Relaxed point defects in Sc6SnOs6Ga16 (Fm-3m)

Each is one defect in a periodic cell, named by the atoms that it adds and removes. Nearby atoms may have rearranged, and its site needn't be the most stable one. Unless it was free, the lattice is the bulk crystal's, which may come from another functional.

One interstitial He atom (Ga32HeOs12Sc12Sn2), relaxed in r2SCAN with the lattice free:
59
Lattice="-6.2565 0 6.2565 6.2565 0 6.2565 0 12.5309 0" pbc="T T T"
Sc -0.005 0.012 2.891
Os -0.005 3.137 3.123
Os -0.005 9.417 3.123
Sc -0.005 6.277 3.31
Ga -1.871 4.429 4.373
Ga 1.861 4.429 4.373
Ga -1.871 8.125 4.373
Ga 1.861 8.125 4.373
Ga -1.767 1.779 4.477
Ga 1.758 1.779 4.477
Ga -1.767 10.775 4.477
Ga 1.758 10.775 4.477
Sc -3.353 0.012 6.239
He -0.003 0.012 6.238
Sc 3.344 0.012 6.239
Os -3.121 3.137 6.239
Os 3.111 3.137 6.239
Sc -0.005 3.37 6.239
Sc -2.934 6.277 6.239
Sn -0.005 6.277 6.239
Sc 2.925 6.277 6.239
Sc -0.005 9.184 6.239
Os -3.121 9.417 6.239
Os 3.111 9.417 6.239
Ga -4.571 4.588 7.929
Ga 4.562 4.588 7.929
Ga -4.571 7.966 7.929
Ga 4.562 7.966 7.929
Ga -1.766 1.779 8.001
Ga 1.757 1.779 8.001
Ga -1.766 10.775 8.001
Ga 1.757 10.775 8.001
Ga -4.417 1.88 8.083
Ga 4.407 1.88 8.083
Ga -1.871 4.429 8.105
Ga 1.862 4.429 8.105
Ga -1.871 8.125 8.105
Ga 1.862 8.125 8.105
Ga -4.417 10.674 8.083
Ga 4.407 10.674 8.083
Sc -0.005 6.277 9.168
Os -3.133 0.012 9.367
Os 3.124 0.012 9.367
Os -0.005 3.137 9.355
Os -3.133 6.277 9.367
Os 3.124 6.277 9.367
Os -0.005 9.417 9.355
Sc -0.005 0.012 9.587
Ga -1.849 1.88 10.651
Ga 1.84 1.88 10.651
Ga -1.849 10.674 10.651
Ga 1.84 10.674 10.651
Ga -1.694 4.588 10.806
Ga 1.685 4.588 10.806
Ga -1.694 7.966 10.806
Ga 1.685 7.966 10.806
Sn -0.005 0.012 12.495
Sc -0.005 2.956 12.496
Sc -0.005 9.598 12.496
